Relaxed structures: Pm-3m TiTc(111) on P-3m1 TiS2(0001)

4 cells of TiTc(111) on 7 of TiS2(0001), with [01-1] along [5-4-10]; the film is strained by +3.4% and +3.4% in the plane and −3.6% along its normal. The learned potential PET-MAD placed the film on the substrate, for up to three pairs of terminations. DFT then relaxed up to 6 Å on each side of the interface, with the rest of the substrate held and the rest of the film rigid, and the same atoms of each slab alone.

The interface (56 S, 28 Tc and 56 Ti atoms), relaxed in r2SCAN+rVV10:
140
Lattice="-1.7061 8.8651 0 -6.8243 -5.9101 0 0 0 46.08" pbc="T T F"
S -6.826 -1.976 6.925
S -3.414 -1.976 6.925
S -5.12 0.979 6.925
S -1.708 0.979 6.925
S -6.826 3.934 6.925
S -3.414 3.934 6.925
S -1.708 6.889 6.925
Ti -5.123 -2.968 8.336
Ti -6.829 -0.013 8.336
Ti -3.417 -0.013 8.336
Ti -5.123 2.942 8.336
Ti -1.711 2.942 8.336
Ti -3.417 5.897 8.336
Ti -1.711 8.852 8.336
S -6.826 -3.945 9.741
S -5.12 -0.99 9.741
S -1.708 -0.99 9.741
S -6.826 1.965 9.741
S -3.414 1.965 9.741
S -5.12 4.92 9.741
S -1.708 4.92 9.741
S -6.824 -1.97 12.651
S -3.412 -1.97 12.651
S -5.118 0.985 12.651
S -1.706 0.985 12.651
S -6.824 3.94 12.651
S -3.412 3.94 12.651
S -1.706 6.895 12.651
Ti -5.118 -2.955 14.057
Ti -6.824 0 14.057
Ti -3.412 0 14.057
Ti 0 0 14.057
Ti -5.118 2.955 14.057
Ti -1.706 2.955 14.057
Ti -3.412 5.91 14.057
S -6.824 -3.94 15.464
S -5.118 -0.985 15.464
S -1.706 -0.985 15.464
S -6.824 1.97 15.464
S -3.412 1.97 15.464
S -5.118 4.925 15.464
S -1.706 4.925 15.464
S -6.824 -1.97 18.375
S -3.412 -1.97 18.375
S -5.118 0.985 18.375
S -1.706 0.985 18.375
S -6.824 3.94 18.375
S -3.412 3.94 18.375
S -1.706 6.895 18.375
Ti -5.118 -2.955 19.781
Ti -6.824 0 19.781
Ti -3.412 0 19.781
Ti 0 0 19.781
Ti -5.118 2.955 19.781
Ti -1.706 2.955 19.781
Ti -3.412 5.91 19.781
S -6.824 -3.94 21.188
S -5.118 -0.985 21.188
S -1.706 -0.985 21.188
S -6.824 1.97 21.188
S -3.412 1.97 21.188
S -5.118 4.925 21.188
S -1.706 4.925 21.188
S -6.766 -1.958 24.041
S -1.746 0.918 24.04
S -3.421 -1.972 24.109
S -5.112 0.993 24.132
S -6.854 3.959 24.122
S -3.468 4.006 24.053
S -1.728 6.882 24.138
Ti -1.714 2.956 25.167
Ti -6.759 -0.021 25.409
Ti -0.076 -0.039 25.424
Ti -5.154 3.052 25.412
Ti -5.002 -2.955 25.579
Ti -3.474 -0.109 25.571
Ti -3.485 6.019 25.593
S -6.876 -3.63 26.888
S -3.144 1.847 26.893
S -1.956 4.73 26.899
S -5.265 -0.931 27.088
S -1.607 -0.879 27.099
S -6.832 1.978 27.051
S -5.104 4.79 27.096
Ti -3.423 -1.959 28.301
Ti -6.874 -5.326 28.443
Ti -7.299 -0.315 28.433
Ti -4.596 2.726 28.439
Tc -5.973 -2.539 28.967
Tc -2.631 0.544 28.976
Tc -3.345 4.978 28.962
Tc -6.826 1.981 29.369
Ti -1.709 2.973 30.022
Ti -5.014 0.069 30.111
Ti -6.068 4.517 30.118
Ti -2.574 7.288 30.115
Tc -3.418 -1.946 30.803
Tc -7.649 -0.511 30.847
Tc -6.877 -4.909 30.853
Tc -4.249 2.534 30.852
Ti -5.986 -2.413 31.734
Ti -2.537 0.508 31.734
Ti -3.43 4.928 31.739
Ti -6.826 1.995 31.87
Tc -5.094 0.031 32.596
Tc -1.707 2.986 32.562
Tc -5.989 4.481 32.601
Tc -2.569 7.39 32.597
Ti -6.824 -4.886 33.448
Ti -3.412 -1.931 33.448
Ti -7.677 -0.453 33.448
Ti -4.265 2.502 33.448
Tc -5.971 -2.423 34.308
Tc -2.558 0.532 34.308
Tc -6.824 2.009 34.308
Tc -3.412 4.964 34.308
Ti -5.12 0.037 35.193
Ti -1.707 2.992 35.193
Ti -5.972 4.47 35.193
Ti -2.56 7.425 35.193
Tc -6.825 -4.886 36.034
Tc -3.413 -1.931 36.034
Tc -7.678 -0.454 36.034
Tc -4.266 2.501 36.034
Ti -5.973 -2.425 36.848
Ti -2.561 0.53 36.848
Ti -6.826 2.008 36.848
Ti -3.414 4.963 36.848
Tc -5.12 0.037 37.926
Tc -1.708 2.992 37.926
Tc -5.973 4.469 37.926
Tc -2.561 7.424 37.926
Ti -6.823 -4.893 38.528
Ti -3.411 -1.938 38.528
Ti -7.676 -0.46 38.528
Ti -4.264 2.495 38.528
Tc -5.965 -2.442 39.181
Tc -2.553 0.513 39.181
Tc -6.818 1.991 39.181
Tc -3.406 4.946 39.181

The strained slab of Pm-3m TiTc(111) alone (28 Tc and 28 Ti atoms), relaxed in r2SCAN+rVV10:
56
Lattice="-1.7061 8.8651 0 -6.8243 -5.9101 0 0 0 24" pbc="T T F"
Ti -6.843 -4.936 6.671
Ti -3.431 -1.981 6.671
Ti -7.696 -0.504 6.671
Ti -4.284 2.451 6.671
Tc -5.992 -2.48 7.364
Tc -2.58 0.475 7.364
Tc -6.845 1.953 7.364
Tc -3.433 4.908 7.364
Ti -5.136 -0.011 8.203
Ti -1.724 2.944 8.203
Ti -5.989 4.422 8.203
Ti -2.577 7.377 8.203
Tc -6.84 -4.928 9.009
Tc -3.427 -1.973 9.009
Tc -7.693 -0.495 9.009
Tc -4.28 2.46 9.009
Ti -5.987 -2.466 9.889
Ti -2.575 0.489 9.889
Ti -6.84 1.966 9.889
Ti -3.428 4.921 9.889
Tc -5.133 0 10.748
Tc -1.72 2.955 10.748
Tc -5.986 4.432 10.748
Tc -2.574 7.387 10.748
Ti -6.833 -4.911 11.607
Ti -3.421 -1.956 11.607
Ti -7.686 -0.479 11.607
Ti -4.274 2.476 11.607
Tc -5.98 -2.449 12.467
Tc -2.568 0.506 12.467
Tc -6.833 1.984 12.467
Tc -3.421 4.939 12.467
Ti -5.129 0.012 13.352
Ti -1.717 2.967 13.352
Ti -5.982 4.444 13.352
Ti -2.57 7.399 13.352
Tc -6.835 -4.912 14.193
Tc -3.423 -1.957 14.193
Tc -7.688 -0.479 14.193
Tc -4.276 2.476 14.193
Ti -5.983 -2.451 15.007
Ti -2.57 0.504 15.007
Ti -6.836 1.982 15.007
Ti -3.424 4.937 15.007
Tc -5.13 0.011 16.085
Tc -1.718 2.966 16.085
Tc -5.983 4.443 16.085
Tc -2.571 7.398 16.085
Ti -6.832 -4.919 16.687
Ti -3.42 -1.964 16.687
Ti -7.685 -0.486 16.687
Ti -4.273 2.469 16.687
Tc -5.975 -2.467 17.34
Tc -2.562 0.488 17.34
Tc -6.828 1.965 17.34
Tc -3.416 4.92 17.34

The interface (56 S, 28 Tc and 56 Ti atoms), relaxed in r2SCAN+rVV10:
140
Lattice="-1.7061 8.8651 0 -6.8243 -5.9101 0 0 0 46.08" pbc="T T F"
S -6.826 -1.976 6.963
S -3.414 -1.976 6.963
S -5.12 0.979 6.963
S -1.708 0.979 6.963
S -6.826 3.934 6.963
S -3.414 3.934 6.963
S -1.708 6.889 6.963
Ti -5.123 -2.968 8.375
Ti -6.829 -0.013 8.375
Ti -3.417 -0.013 8.375
Ti -5.123 2.942 8.375
Ti -1.711 2.942 8.375
Ti -3.417 5.897 8.375
Ti -1.711 8.852 8.375
S -6.826 -3.945 9.779
S -5.12 -0.99 9.779
S -1.708 -0.99 9.779
S -6.826 1.965 9.779
S -3.414 1.965 9.779
S -5.12 4.92 9.779
S -1.708 4.92 9.779
S -6.824 -1.97 12.689
S -3.412 -1.97 12.689
S -5.118 0.985 12.689
S -1.706 0.985 12.689
S -6.824 3.94 12.689
S -3.412 3.94 12.689
S -1.706 6.895 12.689
Ti -5.118 -2.955 14.096
Ti -6.824 0 14.096
Ti -3.412 0 14.096
Ti 0 0 14.096
Ti -5.118 2.955 14.096
Ti -1.706 2.955 14.096
Ti -3.412 5.91 14.096
S -6.824 -3.94 15.502
S -5.118 -0.985 15.502
S -1.706 -0.985 15.502
S -6.824 1.97 15.502
S -3.412 1.97 15.502
S -5.118 4.925 15.502
S -1.706 4.925 15.502
S -6.824 -1.97 18.413
S -3.412 -1.97 18.413
S -5.118 0.985 18.413
S -1.706 0.985 18.413
S -6.824 3.94 18.413
S -3.412 3.94 18.413
S -1.706 6.895 18.413
Ti -5.118 -2.955 19.819
Ti -6.824 0 19.819
Ti -3.412 0 19.819
Ti 0 0 19.819
Ti -5.118 2.955 19.819
Ti -1.706 2.955 19.819
Ti -3.412 5.91 19.819
S -6.824 -3.94 21.226
S -5.118 -0.985 21.226
S -1.706 -0.985 21.226
S -6.824 1.97 21.226
S -3.412 1.97 21.226
S -5.118 4.925 21.226
S -1.706 4.925 21.226
S -3.401 -1.972 24.121
S -6.67 -1.936 24.132
S -1.755 0.816 24.13
S -3.531 4.066 24.131
S -5.197 0.939 24.185
S -6.753 3.906 24.194
S -1.728 6.974 24.196
Ti -1.719 2.95 25.056
Ti -6.933 -0.03 25.547
Ti -6.796 -5.817 25.553
Ti -4.906 -3.035 25.596
Ti -3.609 -0.131 25.572
Ti -5.046 2.889 25.559
Ti -3.455 6.118 25.618
S -6.875 -3.589 26.739
S -3.081 1.823 26.746
S -1.983 4.693 26.747
S -6.825 1.967 27.03
S -1.401 -1.042 27.395
S -5.213 -0.701 27.368
S -5.316 4.703 27.372
Tc -3.407 -1.965 28.009
Tc -6.819 -5.247 28.296
Tc -7.385 -0.331 28.286
Tc -4.552 2.64 28.28
Ti -6.078 -2.578 28.953
Ti -2.599 0.652 28.962
Ti -3.256 4.895 28.956
Ti -6.814 1.972 29.374
Tc -5.019 0.008 29.721
Tc -6.009 4.528 29.722
Tc -2.599 7.32 29.728
Tc -1.7 2.968 29.831
Ti -3.406 -1.96 30.702
Ti -6.876 -4.907 30.797
Ti -7.651 -0.541 30.794
Ti -4.221 2.519 30.794
Tc -5.948 -2.458 31.554
Tc -2.565 0.494 31.555
Tc -3.409 4.953 31.557
Tc -6.816 1.984 31.716
Ti -5.075 -0.012 32.447
Ti -5.971 4.484 32.448
Ti -1.7 2.971 32.451
Ti -2.591 7.372 32.45
Tc -6.816 -4.904 33.306
Tc -3.404 -1.949 33.306
Tc -7.669 -0.472 33.306
Tc -4.257 2.483 33.306
Ti -5.963 -2.442 34.165
Ti -2.551 0.513 34.165
Ti -6.816 1.991 34.165
Ti -3.404 4.946 34.165
Tc -5.11 0.021 35.021
Tc -1.698 2.976 35.021
Tc -5.963 4.454 35.021
Tc -2.551 7.409 35.021
Ti -6.817 -4.905 35.845
Ti -3.405 -1.95 35.845
Ti -7.67 -0.473 35.845
Ti -4.258 2.482 35.845
Tc -5.964 -2.442 36.754
Tc -2.552 0.513 36.754
Tc -6.817 1.99 36.754
Tc -3.405 4.945 36.754
Ti -5.109 0.02 37.594
Ti -1.697 2.975 37.594
Ti -5.962 4.452 37.594
Ti -2.55 7.407 37.594
Tc -6.814 -4.904 38.341
Tc -3.402 -1.949 38.341
Tc -7.667 -0.472 38.341
Tc -4.255 2.483 38.341
Ti -5.956 -2.449 39.118
Ti -2.544 0.506 39.118
Ti -6.809 1.984 39.118
Ti -3.397 4.939 39.118

The strained slab of Pm-3m TiTc(111) alone (28 Tc and 28 Ti atoms), relaxed in r2SCAN+rVV10:
56
Lattice="-1.7061 8.8651 0 -6.8243 -5.9101 0 0 0 24" pbc="T T F"
Tc -3.68 -1.681 6.615
Tc -0.262 1.27 6.617
Tc -7.395 -0.663 6.717
Tc -3.981 2.284 6.718
Ti -6.896 2.094 7.315
Ti -3.483 5.05 7.314
Ti -5.85 -2.643 7.389
Ti -2.433 0.311 7.388
Tc -5.182 0.02 7.739
Tc -1.774 2.975 7.742
Tc -5.908 4.391 8.044
Tc -2.495 7.346 8.044
Ti -6.823 -4.927 9.014
Ti -3.411 -1.974 9.013
Ti -7.695 -0.463 9.042
Ti -4.284 2.492 9.044
Tc -6.809 1.976 9.786
Tc -3.397 4.931 9.785
Tc -5.96 -2.458 9.858
Tc -2.548 0.497 9.858
Ti -5.115 -0.005 10.69
Ti -1.704 2.95 10.69
Ti -5.972 4.437 10.71
Ti -2.56 7.392 10.711
Tc -6.816 -4.921 11.561
Tc -3.404 -1.966 11.561
Tc -7.669 -0.488 11.561
Tc -4.256 2.467 11.561
Ti -5.963 -2.458 12.421
Ti -2.55 0.497 12.421
Ti -6.816 1.974 12.421
Ti -3.404 4.929 12.421
Tc -5.11 0.005 13.277
Tc -1.698 2.96 13.277
Tc -5.963 4.437 13.277
Tc -2.551 7.392 13.277
Ti -6.817 -4.922 14.1
Ti -3.405 -1.967 14.1
Ti -7.67 -0.489 14.1
Ti -4.258 2.466 14.1
Tc -5.964 -2.459 15.01
Tc -2.552 0.496 15.01
Tc -6.817 1.974 15.01
Tc -3.405 4.929 15.01
Ti -5.109 0.003 15.85
Ti -1.697 2.958 15.85
Ti -5.962 4.435 15.85
Ti -2.55 7.391 15.85
Tc -6.814 -4.921 16.597
Tc -3.401 -1.966 16.597
Tc -7.667 -0.488 16.597
Tc -4.255 2.466 16.597
Ti -5.956 -2.465 17.374
Ti -2.544 0.49 17.374
Ti -6.809 1.967 17.374
Ti -3.397 4.922 17.374
